Relaxed structures: amorphous In65Sn27Mg8 oxide

A learned potential made each cell by melting and quenching, and DFT then relaxed it at 0 K.

A cell of the glass, with its volume free (In24Mg3O59Sn10), relaxed in r2SCAN+rVV10:
96
Lattice="10.9087 0 0 0 10.9087 0 0 0 10.9087" pbc="T T T"
O 9.315 0.376 0.073
In 1.5 4.195 0.127
O 8.955 3.113 0.216
O 0.223 7.861 0.152
O 5.719 2.052 0.924
O 0.681 2.301 0.884
O 5.527 5.022 0.977
In 1.663 9.176 1.001
O 6.711 10.543 1.002
O 5.625 7.823 1.109
O 8.938 8.92 1.113
Sn 4.339 3.452 1.314
O 10.889 5.12 1.289
In 9.648 6.863 1.361
O 3.748 9.817 1.455
Mg 10.036 3.356 1.802
O 2.488 7.465 1.89
O 2.683 4.448 1.962
Sn 9.485 10.725 2.061
In 5.109 0.506 2.218
O 3.485 1.815 2.283
In 7.179 8.737 2.291
O 0.552 10.47 2.27
In 1.502 1.427 2.596
O 9.278 1.672 2.705
In 6.583 5.272 2.724
Sn 4.185 8.135 2.722
In 1.466 5.882 2.832
O 7.928 6.867 2.888
O 5.86 3.449 3.263
O 8.641 4.435 3.305
O 10.604 6.911 3.351
O 0.498 3.144 3.543
O 5.608 9.511 3.495
O 5.034 6.537 3.627
O 8.382 9.98 3.572
O 3.054 8.944 4.261
O 5.306 0.979 4.43
Sn 9.155 6.078 4.443
In 9.354 2.805 4.485
O 2.096 1.006 4.768
O 2.162 6.241 4.823
In 1.931 3.157 4.998
O 3.863 3.68 5.047
In 6.99 10.615 4.981
Sn 5.737 2.867 5.162
In 3.813 10.623 5.245
In 4.221 5.705 5.364
O 7.646 1.914 5.544
O 9.916 4.634 5.647
O 0.333 9.214 5.681
O 8.369 7.261 5.786
Sn 2.064 8.032 5.829
O 6.207 4.758 5.99
O 10.432 1.914 6.087
In 0.895 0.282 6.46
O 5.51 10.052 6.547
O 8.36 10.411 6.542
O 4.007 7.357 6.625
In 9.504 8.689 6.63
O 1.573 3.975 6.811
O 2.61 9.79 6.779
O 5.394 2.427 7.194
Sn 8.859 1.31 7.331
Sn 10.643 4.015 7.442
O 1.441 7.34 7.64
O 2.393 1.193 7.738
O 3.869 4.689 7.773
Mg 5.52 8.246 7.78
O 8.918 3.207 8.012
Sn 5.831 4.436 7.955
In 5.788 0.561 8.068
O 10.432 0.364 8.222
In 2.764 3.057 8.414
O 10.059 5.567 8.613
In 3.362 6.565 8.584
O 5.691 6.368 8.745
O 9.748 8.425 8.671
In 2.84 10.319 8.812
O 7.638 0.849 8.924
O 0.67 3.165 9.182
Sn 0.276 7.1 9.239
O 6.695 9.093 9.196
O 3.898 8.507 9.257
O 6.699 3.765 9.55
O 4.544 0.298 9.638
In 8.604 4.592 9.806
O 1.828 5.903 9.817
In 8.554 9.575 9.942
In 0.164 1.25 10.056
O 1.438 10.465 10.288
O 3.354 3.363 10.411
Mg 6.208 6.379 10.685
In 5.213 9.479 10.693
In 7.454 1.759 10.862
O 8.172 6.31 10.879

A cell of the glass, with its volume free (In24Mg3O59Sn10), relaxed in r2SCAN+rVV10:
96
Lattice="10.8313 0 0 0 10.8313 0 0 0 10.8313" pbc="T T T"
O 10.636 4.37 0.145
Sn 6.725 4.941 0.25
O 10.383 0.597 0.289
Sn 5.711 10.764 0.298
In 3.648 2.744 0.516
O 2.638 4.703 0.511
Sn 9.307 9.684 0.52
Mg 9.623 6.083 0.605
O 3.232 7.468 0.855
O 5.955 6.67 0.967
O 0.267 9.086 1.244
O 7.531 10.191 1.161
O 5.107 1.456 1.356
O 5.236 4.053 1.439
O 5.242 9.182 1.44
O 2.618 10.168 1.393
O 8.886 7.845 1.512
O 1.991 2.218 1.629
O 8.172 4.941 1.671
In 1.051 4.071 1.832
In 0.962 0.467 1.929
In 3.923 5.695 1.972
In 6.905 8.135 2.119
O 10.622 5.836 2.437
Sn 3.551 8.864 2.565
O 10.299 2.899 2.896
In 10.686 7.89 2.879
In 5.872 2.597 3.028
O 10.147 10.601 3.216
O 4.435 7.225 3.263
O 2.609 4.589 3.372
Sn 9.156 4.665 3.384
O 1.847 8.129 3.497
O 6.899 0.758 3.596
In 8.842 1.37 3.55
O 7.768 3.234 4.012
O 4.32 10.037 4.028
O 5.476 4.797 4.217
O 6.784 8.26 4.182
O 1.465 0.828 4.275
O 4.317 2.274 4.377
O 8.298 5.897 4.736
In 0.645 2.732 4.775
Mg 5.399 6.805 4.838
O 10.571 4.547 4.924
O 10.262 8.448 4.855
In 6.217 10.199 4.946
Sn 3.728 4.12 5.019
In 3.329 0.573 5.17
Sn 0.155 10.35 5.262
O 9.905 1.407 5.437
In 2.052 7.498 5.46
In 8.345 7.834 5.538
O 3.606 6.119 5.742
In 6.888 4.474 5.759
O 2.098 9.551 5.982
O 2.227 3.191 6.057
O 7.856 9.709 6.309
O 6.293 6.458 6.616
In 10.102 5.345 6.734
O 5.168 9.716 6.789
Mg 8.672 1.941 6.859
O 5.027 3.837 6.875
O 6.836 1.246 6.963
O 0.849 6.83 6.955
O 8.302 3.917 7.136
O 3.344 0.914 7.196
O 10.553 10.24 7.195
O 9.071 7.112 7.383
In 4.31 5.82 7.741
Sn 2.733 2.635 8.012
In 3.335 9.731 7.957
Sn 6.771 10.179 7.951
In 10.747 8.257 8.196
O 10.811 4.31 8.297
O 2.788 4.586 8.435
In 6.07 2.494 8.462
In 7.342 6.688 8.459
O 9.33 1.694 8.635
O 3.527 7.63 8.56
Sn 10.797 0.443 9.049
O 1.442 9.726 9.065
O 1.354 1.871 9.167
O 6.706 8.538 9.171
O 4.219 2.4 9.4
O 5.619 5.766 9.413
O 9.47 9.549 9.387
O 6.646 0.599 9.504
In 9.276 3.594 9.511
In 1.285 5.252 9.653
O 4.336 9.888 9.878
O 7.205 3.284 10.041
O 8.356 5.707 9.966
O 0.426 7.121 10.029
In 4.876 7.801 10.238
In 1.833 8.648 10.768

A cell of the glass, with its volume free (In24Mg3O59Sn10), relaxed in r2SCAN+rVV10:
96
Lattice="10.7863 0 0 0 10.7863 0 0 0 10.7863" pbc="T T T"
In 6.138 5.611 0.01
O 10.435 7.736 0.116
O 3.327 1.813 0.167
O 4.414 4.429 0.322
O 6.98 9.19 0.38
In 8.018 2.07 0.472
O 2.616 6.761 0.606
In 0.661 6.085 0.813
O 1.085 10.42 0.8
O 10.1 1.994 0.86
O 9.854 4.615 0.935
Sn 8.664 8.147 0.891
Sn 5.146 8.592 1.024
O 7.029 3.872 1.135
In 5.145 2.694 1.254
O 1.813 4.148 1.282
Sn 2.986 0.119 1.355
Sn 10.056 0.17 1.733
In 3.611 5.623 2.047
O 5.508 6.745 2.021
O 3.435 9.042 2.101
O 8.026 0.75 2.213
In 0.198 3.199 2.383
In 8.327 4.857 2.429
O 9.56 9.168 2.433
O 4.832 0.972 2.459
O 8.31 6.935 2.51
O 0.384 6.505 2.918
O 2.224 0.826 3.042
O 4.555 3.912 3.034
O 5.986 9.2 3.011
O 10.524 1.081 3.463
Sn 6.458 0.317 3.626
In 3.025 2.574 3.664
O 9.375 3.655 3.737
In 6.67 7.263 3.875
O 6.92 2.267 3.994
O 1.433 3.755 4.033
O 3.231 6.611 3.968
In 9.943 7.771 3.966
In 3.902 8.772 4.039
Mg 8.896 1.736 4.312
O 7.184 5.192 4.324
Mg 1.056 0.073 4.555
In 1.375 5.722 4.565
Sn 5.804 3.733 4.751
O 7.928 0.085 5.205
O 4.349 2.336 5.18
O 8.221 7.904 5.16
O 2.583 9.728 5.265
O 5.286 7.84 5.364
O 10.66 9.32 5.354
O 5.143 10.57 5.409
O 10.311 5.94 5.623
In 8.903 4.388 5.786
O 4.692 4.892 5.916
O 1.716 1.374 5.968
Mg 3.847 6.554 6.001
O 9.528 2.357 6.26
Sn 3.626 0.973 6.371
O 1.842 6.69 6.431
Sn 8.895 9.355 6.364
O 6.903 3.421 6.538
Sn 5.387 9.206 6.974
In 2.058 8.95 7.099
In 7.759 1.681 7.303
In 0.248 1.435 7.513
O 4.022 7.8 7.554
Sn 0.23 6.383 7.692
In 5.036 4.106 7.786
O 9.637 7.896 7.813
O 7.155 8.608 7.753
O 3.77 10.322 7.764
O 9.043 10.784 7.79
O 9.285 5.106 7.87
O 4.112 2.226 7.968
O 6.275 0.251 8.074
O 0.987 10.411 8.184
In 7.895 6.674 8.394
O 3.294 4.922 8.63
O 6.403 5.281 8.732
O 1.481 7.825 8.776
O 0.816 2.699 9.026
O 8.502 2.427 9.219
In 4.593 0.801 9.415
O 0.655 5.382 9.44
In 3.293 6.863 9.391
In 7.634 10.165 9.393
In 9.952 3.873 9.623
In 0.421 9.367 9.862
In 2.442 3.629 10.052
O 5.117 7.399 10.202
O 7.972 6.642 10.489
O 6.168 1.461 10.614
O 9.311 10.125 10.636
O 4.127 10.004 10.684

A cell of the glass, with its volume free (In24Mg3O59Sn10), relaxed in r2SCAN+rVV10:
96
Lattice="10.8605 0 0 0 10.8605 0 0 0 10.8605" pbc="T T T"
In 8.21 2.892 0.041
Sn 10.62 5.154 0.015
O 3.237 1.733 0.061
O 2.755 9.32 0.091
O 0.293 0.992 0.201
In 6.624 0.011 0.336
O 1.365 3.883 0.286
O 6.331 7.41 0.359
O 1.081 6.582 0.603
Sn 4.447 8.241 0.586
O 6.848 4.34 0.723
O 9.195 6.559 0.847
O 10.812 9.049 0.998
O 8.097 9.455 0.973
In 5.036 3.005 1.168
O 8.293 1.229 1.319
O 9.563 4.017 1.303
In 2.673 5.285 1.343
In 1.74 1.945 1.543
In 9.885 10.772 1.524
O 5.637 1.214 1.912
O 5.391 9.357 1.949
Mg 7.974 5.397 2.024
O 4.036 6.707 2.124
In 10.709 7.498 2.343
O 3.132 3.382 2.373
O 2.672 0.316 2.579
Mg 7.283 8.796 2.712
Mg 7.259 1.413 2.929
O 6.892 6.865 3.046
O 0.3 2.082 3.06
O 0.984 5.594 3.096
O 5.644 4.033 3.174
In 4.701 10.766 3.315
In 10.561 3.951 3.389
O 10.606 10.421 3.437
O 9.104 8.087 3.479
O 1.486 8.121 3.616
Sn 5.277 5.951 3.66
O 8.807 4.943 3.873
Sn 1.708 10.097 3.922
O 6.909 10.472 3.9
In 4.002 3.208 4.279
O 8.315 1.931 4.409
O 3.586 5.367 4.618
O 5.18 1.502 4.797
Sn 1.912 6.492 4.752
In 10.244 0.997 4.935
In 8.326 6.897 4.9
O 3.528 10.039 4.884
O 6.402 5.797 5.413
Sn 7.044 0.732 5.629
O 2.676 2.462 5.631
O 10.429 2.995 5.647
In 8.423 3.75 5.638
O 1.097 10.811 5.731
O 0.671 5.49 5.958
O 2.679 7.603 6.188
O 8.823 0.009 6.367
In 3.649 0.728 6.42
O 10.408 8.189 6.483
O 7.131 2.517 6.66
In 1.3 3.59 6.71
O 8.695 5.591 6.66
O 7.589 8.11 6.699
O 5.767 0.101 7.034
In 1.435 9.152 7.025
Sn 6.804 6.171 7.369
Sn 9.111 9.266 7.608
In 10.511 6.399 7.673
O 5.182 7.336 7.716
O 3.119 10.084 7.873
O 2.61 4.676 7.977
In 3.265 6.62 8.055
In 5.842 9.218 8.061
O 4.017 1.849 8.301
O 1.259 2.218 8.344
In 5.967 2.519 8.313
O 5.812 4.618 8.293
O 1.428 7.529 8.49
O 10.788 10.266 8.467
O 10.437 4.822 8.98
O 8.921 2.119 9.144
O 7.704 9.535 9.088
Sn 10.647 1.259 9.166
O 7.562 6.376 9.216
O 9.8 7.91 9.214
In 2.789 3.281 9.492
In 3.433 0.096 9.724
O 5.204 9.831 10.031
O 3.891 6.832 10.118
In 5.754 5.618 10.215
O 6.328 1.935 10.264
In 0.98 8.415 10.264
Sn 8.178 7.895 10.452
O 4.124 4.363 10.795

A cell of the glass, with its volume free (In24Mg3O59Sn10), relaxed in r2SCAN+rVV10:
96
Lattice="10.851 0 0 0 10.851 0 0 0 10.851" pbc="T T T"
Sn 7.777 0.765 0.189
O 8.41 8.1 0.407
O 9.076 2.222 0.52
O 3.929 0.264 0.59
O 4.017 3.267 0.576
O 1.202 9.728 0.649
O 3.151 6.425 0.697
O 0.138 7.349 0.772
Sn 0.102 3.009 0.935
Mg 5.056 9.553 0.875
O 9.621 4.619 1.042
O 6.382 4.898 1.031
O 9.229 10.359 1.436
In 2.058 8.067 1.62
In 7.873 3.591 1.742
In 5.202 6.55 1.744
O 6.569 1.823 1.816
In 2.868 4.623 1.755
In 4.377 1.613 2.072
O 4.028 8.464 2.077
In 10.387 6.008 2.354
In 7.991 8.831 2.409
O 0.707 1.828 2.525
O 6.356 10.115 2.489
O 0.947 4.396 2.591
In 10.156 0.451 3.097
O 1.134 7.123 3.24
O 6.51 7.425 3.232
O 8.822 2.081 3.311
O 3.497 3.082 3.285
O 3.909 5.784 3.29
O 8.112 4.749 3.487
O 9.188 7.319 3.468
Mg 7.147 0.888 3.574
O 4.035 0.222 3.688
In 4.998 9.132 3.803
O 0.626 9.899 3.861
In 1.457 3.026 4.153
O 8.575 10.111 4.22
Sn 7.577 6.37 4.638
In 4.441 4.271 4.768
Sn 2.31 6.702 4.777
O 3.279 8.395 4.809
In 2.386 10.454 4.805
Sn 8.606 3.354 4.894
In 10.255 8.561 4.897
O 6.927 2.312 5.119
O 10.531 3.251 5.33
O 2.357 4.806 5.289
O 1.939 1.529 5.521
O 5.843 5.724 5.456
O 5.808 9.411 5.645
O 8.512 5.094 6.007
O 0.797 7.405 6.006
O 8.42 7.752 5.978
In 7.745 9.781 6.306
O 4.753 3.294 6.548
O 10.232 9.791 6.737
O 2.724 9.977 6.867
In 3.322 1.8 7.033
O 8.213 0.813 7.065
In 0.293 3.676 7.25
In 6.549 2.158 7.251
Sn 4.649 9.359 7.339
O 5.11 0.586 7.432
In 5.614 5.494 7.541
In 8.945 6.468 7.634
O 4.469 7.346 7.596
O 2.216 3.493 7.749
In 1.116 8.699 7.684
Sn 9.951 0.443 8.068
O 6.649 9.279 8.091
O 6.828 3.95 8.275
O 10.395 5.238 8.299
O 10.307 2.272 8.44
O 7.209 6.588 8.713
O 10.042 7.909 9.01
O 0.737 10.34 9.022
O 3.367 1.423 9.112
O 1.857 7.352 9.067
O 4.335 5.006 9.236
O 3.864 9.54 9.371
Mg 5.083 0.441 9.532
In 3.809 7.104 9.595
In 2.712 3.362 9.715
O 9.007 10.531 9.698
O 6.487 1.825 9.84
Sn 7.102 8.305 9.752
In 0.398 6.16 9.898
Sn 2.275 0.112 10.239
In 5.846 3.832 10.177
O 6.5 10.151 10.597
O 1.342 1.857 10.717
Sn 10.188 9.127 10.704
O 1.283 4.471 10.807
O 5.513 7.692 10.816

A cell of the glass, with its volume free (In26Mg3O62Sn10), relaxed in r2SCAN+rVV10:
101
Lattice="10.9762 0 0 0 10.9762 0 0 0 10.9762" pbc="T T T"
O 10.214 6.209 0.028
Sn 4.442 10.326 0.032
In 6.254 5.099 0.349
O 5.263 1.064 0.627
O 8.609 1.122 0.717
In 0.186 7.967 0.719
O 7.168 6.877 0.894
O 6.466 9.59 0.888
O 2.591 3.374 0.986
O 10.863 3.373 0.985
O 8.021 3.995 1.109
O 2.067 7.024 1.185
O 0.762 0.823 1.534
O 3.271 9.808 1.596
In 4.26 2.427 1.836
In 9.094 5.889 1.755
In 6.994 0.354 1.883
O 5.245 4.251 1.915
O 9.401 8.048 1.851
In 10.023 1.821 2.215
Sn 1.245 4.226 2.265
O 4.645 7.19 2.293
In 6.55 8.074 2.481
Sn 2.905 8.134 2.741
O 0.919 9.007 2.676
O 0.077 5.726 2.913
Sn 1.874 10.846 2.852
O 6.033 1.714 3.102
In 7.038 3.584 3.053
O 3.278 1.282 3.272
O 7.791 5.505 3.344
O 8.961 10.966 3.312
In 4.414 5.442 3.477
O 0.428 2.922 3.649
O 2.784 4.1 3.633
In 9.791 9.02 3.577
O 6.09 9.929 3.743
O 8.744 2.591 3.834
O 7.913 8.079 4.089
O 2.634 6.753 4.179
O 3.054 9.686 4.226
O 0.966 0.435 4.622
O 5.671 4.213 4.564
In 4.761 0.318 4.659
In 2.135 2.354 4.866
In 0.504 6.463 4.877
Sn 8.402 0.908 5.03
O 5.536 7.061 4.977
In 10.216 3.521 5.294
O 10.767 8.422 5.328
In 7.641 5.965 5.355
Sn 6.6 8.811 5.477
O 9.739 5.453 5.599
O 6.615 1.313 5.75
In 1.443 9.862 5.933
O 3.809 1.747 5.958
In 3.71 6.664 6.107
O 8.204 10.179 6.185
O 9.616 1.813 6.264
In 5.519 3.141 6.299
O 1.042 3.166 6.537
O 1.653 5.867 6.517
O 5.326 9.965 6.502
O 7.747 7.651 6.701
O 2.543 8.283 6.754
O 6.939 4.707 6.888
O 4.079 4.658 7.161
Sn 9.265 8.789 7.412
O 10.915 9.946 7.592
O 4.944 7.193 7.746
O 2.458 10.764 7.674
Sn 2.131 4.353 7.807
In 6.755 0.384 7.87
Mg 1.267 7.284 8
Mg 10.088 2.01 8.102
O 5.539 2.111 8.095
O 10.304 7.242 8.094
In 4.02 9.076 8.08
In 3.679 1.34 8.353
Sn 5.853 5.457 8.393
O 8.376 1.217 8.891
O 2.394 2.823 9.032
O 9.735 3.719 9.01
O 8.102 9.51 9.004
O 5.084 10.65 9.067
In 9.439 5.72 9.159
O 1.81 5.77 9.161
O 7.449 6.481 9.216
Sn 1.165 10.31 9.271
O 2.143 8.512 9.391
O 0.064 1.056 9.526
O 6.643 3.966 9.641
O 4.676 5.575 10.056
Mg 9.286 10.886 10.135
In 6.896 8.227 10.199
O 2.717 0.361 10.297
In 8.24 2.831 10.267
O 4.704 8.417 10.278
In 3.155 6.859 10.404
O 10.736 9.575 10.513
In 1.317 2.172 10.794
